Relaxed structures from a DFT study of an adlayer of Al(CH3) on Al-terminated γ-TiAl(110)

They can include metastable forms and reference structures, such as a clean host or a free molecule. Learned potentials proposed many of the starting structures, and made any amorphous part.

A slab (Al60C12H36Ti36), relaxed in rev-vdW-DF2 with the first 48 atoms held:
144
Lattice="12.1905 0 0 -4.0635 11.2331 0 0 0 27.5" pbc="T T F"
Al 0 1.404 6
Al 4.064 1.404 6
Al 8.127 1.404 6
Al 0 4.212 6
Al 4.064 4.212 6
Al 8.127 4.212 6
Al 0 7.021 6
Al 4.064 7.021 6
Al 8.127 7.021 6
Al 0 9.829 6
Al 4.064 9.829 6
Al 8.127 9.829 6
Ti 2.032 0 7.404
Ti 6.095 0 7.404
Ti 10.159 0 7.404
Ti 2.032 2.808 7.404
Ti 6.095 2.808 7.404
Ti 10.159 2.808 7.404
Ti -2.032 5.617 7.404
Ti 2.032 5.617 7.404
Ti 6.095 5.617 7.404
Ti -2.032 8.425 7.404
Ti 2.032 8.425 7.404
Ti 6.095 8.425 7.404
Al 0 1.404 8.808
Al 4.064 1.404 8.808
Al 8.127 1.404 8.808
Al 0 4.212 8.808
Al 4.064 4.212 8.808
Al 8.127 4.212 8.808
Al 0 7.021 8.808
Al 4.064 7.021 8.808
Al 8.127 7.021 8.808
Al 0 9.829 8.808
Al 4.064 9.829 8.808
Al 8.127 9.829 8.808
Ti 2.032 0 10.212
Ti 6.095 0 10.212
Ti 10.159 0 10.212
Ti 2.032 2.808 10.212
Ti 6.095 2.808 10.212
Ti 10.159 2.808 10.212
Ti -2.032 5.617 10.212
Ti 2.032 5.617 10.212
Ti 6.095 5.617 10.212
Ti -2.032 8.425 10.212
Ti 2.032 8.425 10.212
Ti 6.095 8.425 10.212
Al -0.002 1.409 11.608
Al 4.062 1.411 11.62
Al 8.132 1.392 11.614
Al -0.003 4.215 11.599
Al 4.068 4.231 11.609
Al 8.127 4.2 11.626
Al 0.005 7.008 11.614
Al 4.062 7.026 11.608
Al 8.125 7.027 11.62
Al 0 9.817 11.626
Al 4.06 9.831 11.599
Al 8.132 9.847 11.609
Ti 6.073 0.008 12.99
Ti 6.079 2.816 12.983
Ti 10.172 2.765 13.015
Ti 2.031 2.854 12.95
Ti 6.112 5.614 12.99
Ti 10.136 5.625 12.99
Ti -2.048 8.432 12.983
Ti 2.045 8.382 13.015
Ti 6.094 8.471 12.95
Ti -2.015 11.23 12.99
Ti 2.047 5.605 13.15
Ti 6.111 11.222 13.15
Al 8.061 1.395 14.34
Al 0.172 1.485 14.279
Al -0.135 4.247 14.256
Al -0.066 7.011 14.34
Al 4.236 7.102 14.279
Al 3.929 9.863 14.256
Al 3.936 1.411 14.418
Al 8.236 4.236 14.384
Al 4.132 4.299 14.388
Al 8 7.027 14.418
Al 0.109 9.852 14.384
Al 8.195 9.916 14.388
Al 2.031 3.452 15.595
Al 6.094 9.069 15.595
Al 10.206 0.914 15.684
Al 2.079 6.529 15.684
Al 6.024 0.542 15.763
Al 6.2 5.05 15.777
Al -2.103 6.159 15.764
Al -1.927 10.666 15.777
Al 4.756 2.818 16.628
Al 7.51 2.757 16.576
Al -0.617 8.374 16.576
Al 8.819 8.435 16.628
H 10.375 4.07 17.289
H 2.247 9.687 17.29
C 1.231 3.711 17.404
H 0.559 4.578 17.391
C 5.295 9.328 17.403
H 4.622 10.195 17.39
C 10.191 5.138 17.472
C 2.064 10.755 17.472
C 2.163 0.265 17.59
C 10.716 1.062 17.591
H 1.849 1.313 17.602
C 6.226 5.881 17.591
C 2.59 6.678 17.59
H 5.909 6.928 17.604
H 0.627 2.84 17.686
H 4.691 8.457 17.688
H 11.611 0.446 17.762
H 3.484 6.061 17.762
H 10.952 2.097 17.872
H 2.826 7.713 17.871
H 3.19 0.214 17.975
H 9.25 5.235 18.031
H 7.254 5.832 17.975
H 1.123 10.852 18.032
H -1.196 5.523 18.117
H 2.868 11.14 18.117
H 1.989 3.876 18.178
H 6.053 9.495 18.177
H 9.919 0.707 18.255
H 5.586 5.319 18.285
H 1.792 6.323 18.255
H -2.543 10.938 18.284
C 7.98 2.761 18.511
C -0.147 8.378 18.511
C 4.334 2.855 18.58
C 8.397 8.473 18.58
H 9.041 2.919 18.733
H 0.914 8.537 18.733
H 3.473 2.235 18.855
H 4.145 3.879 18.94
H 7.535 7.853 18.855
H 8.21 9.496 18.939
H 7.669 1.808 18.968
H 7.408 3.566 18.998
H -0.458 7.426 18.968
H -0.719 9.183 18.998
H 5.214 2.47 19.12
H -2.914 8.087 19.12

A slab (Al60C12H36Ti36), relaxed in rev-vdW-DF2 with the first 48 atoms held:
144
Lattice="12.1905 0 0 -4.0635 11.2331 0 0 0 27.5" pbc="T T F"
Al 0 1.404 6
Al 4.064 1.404 6
Al 8.127 1.404 6
Al 0 4.212 6
Al 4.064 4.212 6
Al 8.127 4.212 6
Al 0 7.021 6
Al 4.064 7.021 6
Al 8.127 7.021 6
Al 0 9.829 6
Al 4.064 9.829 6
Al 8.127 9.829 6
Ti 2.032 0 7.404
Ti 6.095 0 7.404
Ti 10.159 0 7.404
Ti 2.032 2.808 7.404
Ti 6.095 2.808 7.404
Ti 10.159 2.808 7.404
Ti -2.032 5.617 7.404
Ti 2.032 5.617 7.404
Ti 6.095 5.617 7.404
Ti -2.032 8.425 7.404
Ti 2.032 8.425 7.404
Ti 6.095 8.425 7.404
Al 0 1.404 8.808
Al 4.064 1.404 8.808
Al 8.127 1.404 8.808
Al 0 4.212 8.808
Al 4.064 4.212 8.808
Al 8.127 4.212 8.808
Al 0 7.021 8.808
Al 4.064 7.021 8.808
Al 8.127 7.021 8.808
Al 0 9.829 8.808
Al 4.064 9.829 8.808
Al 8.127 9.829 8.808
Ti 2.032 0 10.212
Ti 6.095 0 10.212
Ti 10.159 0 10.212
Ti 2.032 2.808 10.212
Ti 6.095 2.808 10.212
Ti 10.159 2.808 10.212
Ti -2.032 5.617 10.212
Ti 2.032 5.617 10.212
Ti 6.095 5.617 10.212
Ti -2.032 8.425 10.212
Ti 2.032 8.425 10.212
Ti 6.095 8.425 10.212
Al -0.005 1.383 11.607
Al 4.065 1.427 11.589
Al 8.129 1.381 11.624
Al -0.005 4.191 11.61
Al 4.066 4.241 11.584
Al 8.129 4.225 11.602
Al -0.008 7.016 11.593
Al 4.083 7.035 11.641
Al 8.115 7.02 11.612
Al 4.076 9.818 11.639
Al -0.008 9.857 11.602
Al 8.125 9.835 11.66
Ti 6.082 2.876 12.932
Ti -2.014 8.442 12.914
Ti 6.064 0.012 12.977
Ti 2.043 0.068 13.039
Ti 2.061 2.814 12.975
Ti 10.135 2.758 12.957
Ti -2.005 5.587 12.974
Ti 1.987 5.634 12.975
Ti 1.951 8.435 12.965
Ti 6.116 5.631 13.168
Ti 6.108 11.176 13.173
Ti 6.205 8.415 13.265
Al 3.916 4.268 14.237
Al 0.035 1.47 14.333
Al 4.21 1.505 14.262
Al 3.941 7.015 14.341
Al 8.373 7.01 14.268
Al 3.924 9.861 14.317
Al 7.889 1.465 14.407
Al 0.074 4.24 14.375
Al 8.254 4.253 14.356
Al -0.141 7.012 14.376
Al -0.158 9.891 14.415
Al 8.48 9.821 14.628
Al 2.123 0.658 15.637
Al 10.071 1.051 15.623
Al 6.1 3.642 15.566
Al 6.135 6.784 15.691
Al 6.079 9.637 15.744
Al 10.255 5.163 15.806
Al 1.913 6.143 15.763
Al 1.933 10.677 15.77
Al 0.59 8.427 16.564
Al 3.329 8.384 16.588
C -3.422 9.475 16.636
Al -0.591 2.908 16.654
Al 8.774 2.996 16.74
H -2.347 9.22 16.661
H 8.246 8.583 17.015
H 2.229 4.049 17.298
H 6.563 1.361 17.444
C 5.24 3.581 17.357
H 4.536 4.418 17.437
H -3.586 10.279 17.362
C 6.125 0.361 17.536
H 4.668 2.65 17.452
C 2.051 5.121 17.468
H -2.352 7.154 17.499
C 2.433 0.803 17.584
C -2.018 6.112 17.563
C 6.579 6.536 17.621
C 5.975 10.433 17.622
H 7.413 5.824 17.702
H 2.917 1.752 17.855
H 4.986 10.836 17.881
H -0.982 11.209 17.904
H 6.735 11.19 17.873
H 5.143 0.459 18.019
H 1.121 5.229 18.045
H -1.012 6.102 18.008
H 1.496 0.732 18.15
H 2.868 5.511 18.094
H 6.888 7.467 18.119
H 5.945 3.642 18.193
H 5.726 6.125 18.175
H 2.705 11.008 18.208
H 9.507 5.579 18.258
H 6.167 9.578 18.293
C -0.021 8.636 18.45
C -0.122 2.833 18.587
C 3.684 8.294 18.554
H -1.096 8.831 18.568
C 8.41 3.02 18.7
H 0.952 2.858 18.8
H 4.676 7.923 18.836
H 0.537 9.473 18.899
H -0.547 1.922 19.039
H 7.76 2.194 19.023
H 7.955 3.964 19.035
H 2.932 7.612 18.983
H 0.222 7.729 19.025
H 3.542 9.276 19.029
H -0.586 3.7 19.086
H 9.374 2.912 19.222

A slab (Al61C13H39Ti36), relaxed in rev-vdW-DF2 with the first 48 atoms held:
149
Lattice="12.1905 0 0 -4.0635 11.2331 0 0 0 27.5" pbc="T T F"
Al 0 1.404 6
Al 4.064 1.404 6
Al 8.127 1.404 6
Al 0 4.212 6
Al 4.064 4.212 6
Al 8.127 4.212 6
Al 0 7.021 6
Al 4.064 7.021 6
Al 8.127 7.021 6
Al 0 9.829 6
Al 4.064 9.829 6
Al 8.127 9.829 6
Ti 2.032 0 7.404
Ti 6.095 0 7.404
Ti 10.159 0 7.404
Ti 2.032 2.808 7.404
Ti 6.095 2.808 7.404
Ti 10.159 2.808 7.404
Ti -2.032 5.617 7.404
Ti 2.032 5.617 7.404
Ti 6.095 5.617 7.404
Ti -2.032 8.425 7.404
Ti 2.032 8.425 7.404
Ti 6.095 8.425 7.404
Al 0 1.404 8.808
Al 4.064 1.404 8.808
Al 8.127 1.404 8.808
Al 0 4.212 8.808
Al 4.064 4.212 8.808
Al 8.127 4.212 8.808
Al 0 7.021 8.808
Al 4.064 7.021 8.808
Al 8.127 7.021 8.808
Al 0 9.829 8.808
Al 4.064 9.829 8.808
Al 8.127 9.829 8.808
Ti 2.032 0 10.212
Ti 6.095 0 10.212
Ti 10.159 0 10.212
Ti 2.032 2.808 10.212
Ti 6.095 2.808 10.212
Ti 10.159 2.808 10.212
Ti -2.032 5.617 10.212
Ti 2.032 5.617 10.212
Ti 6.095 5.617 10.212
Ti -2.032 8.425 10.212
Ti 2.032 8.425 10.212
Ti 6.095 8.425 10.212
Al 0.005 1.404 11.606
Al 4.082 1.405 11.618
Al 8.107 1.388 11.617
Al 0.006 4.231 11.605
Al 4.082 4.211 11.602
Al 8.106 4.203 11.619
Al 0.022 7.031 11.59
Al 4.05 7.017 11.6
Al 8.115 7.004 11.591
Al 0.019 9.845 11.617
Al 4.051 9.829 11.611
Al 8.116 9.836 11.601
Ti 2.029 2.84 12.944
Ti 10.17 2.784 12.926
Ti 6.098 8.394 12.945
Ti -2.061 8.454 12.924
Ti 10.186 0.016 13.01
Ti -2.037 5.637 12.956
Ti -2.063 11.225 12.999
Ti 6.082 2.799 13.137
Ti 2.024 5.617 13.116
Ti 6.109 5.604 13.101
Ti 2.062 8.432 13.117
Ti 2.029 11.225 13.201
Al 3.86 1.424 14.272
Al 8.216 1.356 14.335
Al 4.049 4.212 14.252
Al 4.085 7.014 14.252
Al -0.14 7.079 14.273
Al 4.261 9.806 14.263
Al -0.11 9.867 14.336
Al 0.108 1.446 14.382
Al 8.376 4.212 14.356
Al -0.157 4.35 14.396
Al 8.213 6.936 14.366
Al 8.024 9.816 14.402
Al 1.894 3.346 15.558
Al 6.189 7.965 15.588
Al 6.048 1.45 15.695
Al 6.271 4.623 15.691
Al 1.881 6.468 15.698
Al 2.067 9.762 15.672
Al 10.243 0.708 15.796
Al -1.977 5.952 15.811
Al -2.125 10.621 15.782
Al 8.534 2.779 16.622
Al -0.815 3.068 16.627
Al 8.843 8.312 16.622
Al -0.559 8.41 16.594
C 2.677 3.32 17.37
H 3.636 3.851 17.355
H 4.448 7.427 17.386
C 5.421 7.933 17.408
C 2.765 9.885 17.531
H 3.567 10.637 17.544
C 1.758 0.097 17.642
H 4.597 0.502 17.594
H 1.175 1.022 17.621
C 5.351 1.3 17.558
C 5.921 4.841 17.637
H 6.955 10.269 17.596
C 6.367 11.191 17.637
H 2.867 2.283 17.656
C 2.064 6.381 17.673
H 5.02 5.437 17.821
C 9.914 5.552 17.768
H 5.267 8.959 17.752
H 4.88 2.229 17.885
H 8.828 5.512 17.926
H 3.18 8.937 17.88
H 2.965 5.835 17.976
H 2.722 0.294 18.13
H 2.04 3.779 18.129
H 5.802 3.877 18.139
H 6.766 5.358 18.115
H 1.191 5.846 18.077
H 2.088 7.369 18.138
H 6.062 7.423 18.129
H 5.404 10.976 18.118
H 10.34 4.641 18.194
H 1.992 10.208 18.232
H 10.971 0.669 18.276
H 6.15 1.048 18.262
H -2.854 10.61 18.262
H -1.879 6.381 18.366
C 8.26 2.643 18.6
C -0.326 3.032 18.578
C 8.419 8.272 18.585
C -0.221 8.548 18.561
H 0.429 2.277 18.831
H 0.815 8.778 18.831
H 8.643 1.666 18.933
H 7.215 2.722 18.918
H 0.059 4.008 18.914
H 7.999 7.302 18.885
H 7.719 9.053 18.911
H -0.854 9.356 18.957
H 8.823 3.424 19.129
H -0.491 7.619 19.084
H -2.836 8.407 19.148
H 10.967 2.807 19.175

A slab (Al61C13H39Ti36), relaxed in rev-vdW-DF2 with the first 48 atoms held:
149
Lattice="12.1905 0 0 -4.0635 11.2331 0 0 0 27.5" pbc="T T F"
Al 0 1.404 6
Al 4.064 1.404 6
Al 8.127 1.404 6
Al 0 4.212 6
Al 4.064 4.212 6
Al 8.127 4.212 6
Al 0 7.021 6
Al 4.064 7.021 6
Al 8.127 7.021 6
Al 0 9.829 6
Al 4.064 9.829 6
Al 8.127 9.829 6
Ti 2.032 0 7.404
Ti 6.095 0 7.404
Ti 10.159 0 7.404
Ti 2.032 2.808 7.404
Ti 6.095 2.808 7.404
Ti 10.159 2.808 7.404
Ti -2.032 5.617 7.404
Ti 2.032 5.617 7.404
Ti 6.095 5.617 7.404
Ti -2.032 8.425 7.404
Ti 2.032 8.425 7.404
Ti 6.095 8.425 7.404
Al 0 1.404 8.808
Al 4.064 1.404 8.808
Al 8.127 1.404 8.808
Al 0 4.212 8.808
Al 4.064 4.212 8.808
Al 8.127 4.212 8.808
Al 0 7.021 8.808
Al 4.064 7.021 8.808
Al 8.127 7.021 8.808
Al 0 9.829 8.808
Al 4.064 9.829 8.808
Al 8.127 9.829 8.808
Ti 2.032 0 10.212
Ti 6.095 0 10.212
Ti 10.159 0 10.212
Ti 2.032 2.808 10.212
Ti 6.095 2.808 10.212
Ti 10.159 2.808 10.212
Ti -2.032 5.617 10.212
Ti 2.032 5.617 10.212
Ti 6.095 5.617 10.212
Ti -2.032 8.425 10.212
Ti 2.032 8.425 10.212
Ti 6.095 8.425 10.212
Al -0.004 1.402 11.587
Al 4.087 1.421 11.608
Al -0.007 4.22 11.591
Al 4.087 4.221 11.603
Al 0.014 7.009 11.587
Al 4.062 7.021 11.615
Al 8.113 6.996 11.598
Al 4.063 9.823 11.608
Al 8.117 9.84 11.583
Al 0.023 9.856 11.604
Al 8.106 1.381 11.655
Al 8.101 4.207 11.654
Ti 2.002 2.85 12.928
Ti -2.021 8.439 12.879
Ti 2.031 0.024 12.988
Ti 10.146 2.775 12.951
Ti 10.147 5.603 12.996
Ti 1.993 5.617 13.127
Ti 2.003 8.429 13.134
Ti 6.129 8.402 13.074
Ti 6.137 11.226 13.063
Ti 6.073 0 13.185
Ti 6.117 2.803 13.175
Ti 6.126 5.623 13.212
Al 4.022 4.234 14.213
Al 4.025 7.042 14.238
Al 4.146 9.783 14.217
Al 0.102 1.383 14.266
Al 3.855 1.467 14.251
Al -0.132 4.258 14.259
Al 8.298 6.998 14.331
Al -0.16 7.057 14.289
Al 8.239 9.79 14.3
Al -0.133 9.889 14.351
Al 8.24 1.304 14.455
Al 8.349 4.207 14.487
Al 1.964 3.383 15.541
Al 10.277 2.57 15.594
Al 5.988 1.321 15.683
Al 6.123 4.35 15.738
Al 1.888 6.559 15.715
Al 6.167 7.251 15.674
Al 2.034 9.646 15.703
Al 6.221 10.568 15.688
Al -2.1 10.723 15.838
Al -1.994 6.112 15.872
Al -0.574 8.448 16.61
Al 8.75 8.403 16.61
Al 7.949 2.74 16.857
H -0.303 1.751 17.391
C 11.191 2.594 17.367
H -0.413 3.514 17.42
H 4.595 0.054 17.47
C 5.061 1.047 17.451
C 2.194 3.35 17.502
C 5.533 7.431 17.544
C 2.888 9.888 17.493
H 3.432 10.842 17.52
H 4.271 1.798 17.568
H 4.48 7.137 17.597
C 6.116 10.899 17.642
C 5.643 4.389 17.704
C 2.122 6.486 17.688
H 3.608 9.085 17.678
C 1.77 0.033 17.759
H 9.636 0.603 17.794
H 3.202 3.685 17.77
H 4.771 5.042 17.82
C -1.912 5.535 17.789
H 0.958 0.75 17.916
H 2.057 2.341 17.893
H 5.624 8.461 17.889
H 1.477 4.002 18.012
H 9.726 4.61 17.978
H 2.909 5.777 17.966
H 5.388 3.405 18.108
H -0.873 5.391 18.122
H 2.378 7.465 18.104
H 7.117 11.013 18.075
H 2.694 0.455 18.17
H 1.189 6.155 18.166
H 6.099 6.804 18.235
H 5.577 10.132 18.206
H 5.74 1.111 18.311
H 10.552 2.537 18.255
H 6.454 4.809 18.314
H 2.154 9.899 18.308
H 9.837 6.32 18.414
H -2.542 10.38 18.354
C 8.361 8.313 18.572
C -0.233 8.558 18.578
C 8.037 2.598 18.847
H 7.989 7.316 18.849
H 0.823 8.514 18.861
H 7.624 9.051 18.913
H -0.645 9.501 18.967
H -0.741 7.728 19.091
H -2.899 8.482 19.133
H 8.623 1.725 19.172
H 7.032 2.5 19.279
H 8.496 3.495 19.294

A slab (Al61C13H39Ti36), relaxed in rev-vdW-DF2 with the first 48 atoms held:
149
Lattice="12.1905 0 0 -4.0635 11.2331 0 0 0 27.5" pbc="T T F"
Al 0 1.404 6
Al 4.064 1.404 6
Al 8.127 1.404 6
Al 0 4.212 6
Al 4.064 4.212 6
Al 8.127 4.212 6
Al 0 7.021 6
Al 4.064 7.021 6
Al 8.127 7.021 6
Al 0 9.829 6
Al 4.064 9.829 6
Al 8.127 9.829 6
Ti 2.032 0 7.404
Ti 6.095 0 7.404
Ti 10.159 0 7.404
Ti 2.032 2.808 7.404
Ti 6.095 2.808 7.404
Ti 10.159 2.808 7.404
Ti -2.032 5.617 7.404
Ti 2.032 5.617 7.404
Ti 6.095 5.617 7.404
Ti -2.032 8.425 7.404
Ti 2.032 8.425 7.404
Ti 6.095 8.425 7.404
Al 0 1.404 8.808
Al 4.064 1.404 8.808
Al 8.127 1.404 8.808
Al 0 4.212 8.808
Al 4.064 4.212 8.808
Al 8.127 4.212 8.808
Al 0 7.021 8.808
Al 4.064 7.021 8.808
Al 8.127 7.021 8.808
Al 0 9.829 8.808
Al 4.064 9.829 8.808
Al 8.127 9.829 8.808
Ti 2.032 0 10.212
Ti 6.095 0 10.212
Ti 10.159 0 10.212
Ti 2.032 2.808 10.212
Ti 6.095 2.808 10.212
Ti 10.159 2.808 10.212
Ti -2.032 5.617 10.212
Ti 2.032 5.617 10.212
Ti 6.095 5.617 10.212
Ti -2.032 8.425 10.212
Ti 2.032 8.425 10.212
Ti 6.095 8.425 10.212
Al -0.011 1.412 11.601
Al 4.082 1.42 11.617
Al 8.114 1.404 11.611
Al 0.005 4.212 11.606
Al 4.082 4.213 11.618
Al 8.107 4.197 11.618
Al 0.006 7.039 11.605
Al 4.082 7.02 11.601
Al 8.107 7.011 11.618
Al 0.022 9.839 11.59
Al 4.05 9.826 11.6
Al 8.115 9.812 11.591
Ti 2.002 0.029 12.924
Ti -2.02 5.593 12.927
Ti 2.03 5.649 12.943
Ti 6.097 11.202 12.944
Ti 2.001 2.8 12.999
Ti 10.186 2.824 13.01
Ti -2.037 8.446 12.956
Ti 6.126 0.008 13.117
Ti 6.082 5.608 13.136
Ti 2.024 8.426 13.116
Ti 6.108 8.413 13.099
Ti 6.093 2.801 13.202
Al 3.953 1.442 14.336
Al 8.323 1.382 14.263
Al 3.86 4.232 14.272
Al 8.217 4.165 14.336
Al 4.049 7.021 14.252
Al 4.086 9.822 14.252
Al -0.139 9.888 14.273
Al -0.103 1.392 14.402
Al 0.108 4.254 14.382
Al 8.375 7.021 14.355
Al -0.155 7.159 14.396
Al 8.21 9.744 14.366
Al 1.894 6.151 15.558
Al 6.189 10.781 15.588
Al 6.129 1.342 15.673
Al 6.049 4.263 15.695
Al 6.271 7.436 15.69
Al 1.881 9.273 15.697
Al 1.938 2.197 15.783
Al 10.243 3.516 15.796
Al -1.978 8.76 15.809
Al 8.537 5.591 16.622
Al -0.812 5.875 16.626
Al -3.349 11.121 16.621
Al -0.561 11.219 16.594
C 2.686 6.124 17.366
H 3.64 6.663 17.351
H 4.44 10.239 17.377
C 5.408 10.754 17.402
C 6.815 1.459 17.536
H 11.007 1.842 17.599
H 7.624 2.203 17.555
C 10.427 2.769 17.639
C 1.761 2.906 17.643
H 4.592 3.333 17.599
H 1.186 3.837 17.623
C 5.358 4.12 17.561
H 2.886 5.087 17.645
C 5.928 7.665 17.637
H 9.305 0.548 17.735
C 2.058 9.181 17.672
H 5.022 8.252 17.821
C -2.273 8.365 17.767
H 7.217 0.508 17.89
H 4.904 5.055 17.893
H 8.832 8.317 17.927
H 2.961 8.64 17.978
H 9.463 2.564 18.122
H 2.724 3.092 18.134
H 2.048 6.572 18.131
H 5.824 6.705 18.149
H 6.77 8.197 18.103
H 1.186 8.64 18.072
H 2.074 10.168 18.14
H 6.048 10.255 18.133
H 6.039 1.79 18.23
H -1.839 7.459 18.194
H 1.203 2.189 18.261
H -1.214 3.476 18.274
H 6.156 3.854 18.26
H -1.881 9.199 18.362
C 3.839 0.12 18.562
C 8.265 5.462 18.601
C -0.325 5.841 18.578
C -3.777 11.08 18.583
H 4.872 0.357 18.833
H 0.425 5.08 18.832
H 11.778 0.629 18.909
H 8.678 4.499 18.94
H 7.218 5.511 18.916
H 0.067 6.814 18.911
H 7.99 10.111 18.88
H 3.198 0.921 18.96
H 8.804 6.263 19.124
H -0.488 10.419 19.081
H -2.843 11.21 19.148
H -1.225 5.623 19.174

A slab (Al61C13H39Ti36), relaxed in rev-vdW-DF2 with the first 48 atoms held:
149
Lattice="12.1905 0 0 -4.0635 11.2331 0 0 0 27.5" pbc="T T F"
Al 0 1.404 6
Al 4.064 1.404 6
Al 8.127 1.404 6
Al 0 4.212 6
Al 4.064 4.212 6
Al 8.127 4.212 6
Al 0 7.021 6
Al 4.064 7.021 6
Al 8.127 7.021 6
Al 0 9.829 6
Al 4.064 9.829 6
Al 8.127 9.829 6
Ti 2.032 0 7.404
Ti 6.095 0 7.404
Ti 10.159 0 7.404
Ti 2.032 2.808 7.404
Ti 6.095 2.808 7.404
Ti 10.159 2.808 7.404
Ti -2.032 5.617 7.404
Ti 2.032 5.617 7.404
Ti 6.095 5.617 7.404
Ti -2.032 8.425 7.404
Ti 2.032 8.425 7.404
Ti 6.095 8.425 7.404
Al 0 1.404 8.808
Al 4.064 1.404 8.808
Al 8.127 1.404 8.808
Al 0 4.212 8.808
Al 4.064 4.212 8.808
Al 8.127 4.212 8.808
Al 0 7.021 8.808
Al 4.064 7.021 8.808
Al 8.127 7.021 8.808
Al 0 9.829 8.808
Al 4.064 9.829 8.808
Al 8.127 9.829 8.808
Ti 2.032 0 10.212
Ti 6.095 0 10.212
Ti 10.159 0 10.212
Ti 2.032 2.808 10.212
Ti 6.095 2.808 10.212
Ti 10.159 2.808 10.212
Ti -2.032 5.617 10.212
Ti 2.032 5.617 10.212
Ti 6.095 5.617 10.212
Ti -2.032 8.425 10.212
Ti 2.032 8.425 10.212
Ti 6.095 8.425 10.212
Al 0.006 1.409 11.599
Al 4.077 1.409 11.618
Al 8.108 1.386 11.623
Al 0.003 4.23 11.615
Al 4.079 4.213 11.607
Al 8.11 4.202 11.621
Al 0.024 7.026 11.583
Al 4.052 7.02 11.602
Al 8.114 7.001 11.59
Al 0.018 9.844 11.615
Al 4.056 9.835 11.61
Al 8.118 9.836 11.594
Ti 10.161 2.775 12.949
Ti -2.057 8.436 12.916
Ti 6.104 8.407 12.947
Ti 10.206 0.034 13.033
Ti 2.015 2.855 12.973
Ti -2.033 5.631 12.976
Ti -2.065 11.218 12.985
Ti 6.086 2.796 13.135
Ti 2.023 5.625 13.131
Ti 6.114 5.605 13.093
Ti 2.069 8.441 13.116
Ti 2.012 11.23 13.207
Al 0.142 1.447 14.319
Al 3.837 1.423 14.268
Al 4.057 4.215 14.259
Al 4.105 7.022 14.255
Al -0.112 7.086 14.257
Al 4.255 9.817 14.256
Al -0.12 9.852 14.337
Al 8.185 1.34 14.353
Al 8.37 4.222 14.37
Al -0.178 4.324 14.429
Al 8.186 6.939 14.373
Al 8.067 9.802 14.385
Al 1.893 3.408 15.579
Al 6.186 8.075 15.594
Al 6.004 1.491 15.697
Al 6.266 4.63 15.701
Al 1.907 6.492 15.702
Al 2.07 9.8 15.669
Al 10.258 1.069 15.845
Al -1.966 6.069 15.788
Al -2.118 10.623 15.79
Al 8.853 8.323 16.628
Al -0.586 8.403 16.609
Al 8.356 2.808 16.665
Al -1.016 3.57 16.871
C 2.635 3.399 17.407
H 3.615 3.891 17.395
H 4.465 7.51 17.401
C 5.443 8.006 17.423
H 6.945 10.403 17.438
H 4.425 0.553 17.501
H 1.074 1.104 17.518
C 5.224 1.306 17.525
C 2.742 9.937 17.536
C 10.461 0.109 17.582
C 1.666 0.186 17.601
H 3.487 10.746 17.573
H 2.776 2.369 17.739
C 5.937 4.878 17.655
C 2.101 6.461 17.679
C 10.014 5.365 17.756
H 5.027 5.457 17.847
H 8.996 5.787 17.777
H 5.309 9.025 17.801
H 4.804 2.251 17.876
H 3.227 9.018 17.869
H 2.993 5.902 17.986
H 5.424 11.122 18.042
H 2.598 0.412 18.135
H 2.002 3.911 18.133
H 6.781 5.428 18.098
H 1.223 5.963 18.119
H 2.159 7.463 18.108
H 6.088 7.466 18.119
H 5.974 0.971 18.246
H 5.858 3.922 18.184
H 1.939 10.181 18.237
H -2.97 10.714 18.217
H 11.035 0.728 18.285
H -1.513 6.03 18.33
H 9.898 4.463 18.372
C 8.427 8.297 18.591
C -0.255 8.584 18.575
C 8.168 2.677 18.66
C -0.328 3.195 18.715
H 0.438 2.417 18.808
H 8.041 7.322 18.927
H 0.794 8.66 18.877
H 7.69 9.058 18.885
H -0.77 9.496 18.916
H 7.229 2.195 18.957
H 8.992 2.067 19.056
H -0.69 7.737 19.128
H 8.19 3.658 19.157
H 0.08 4.121 19.154
H -2.838 8.49 19.153
H 11.011 2.895 19.348
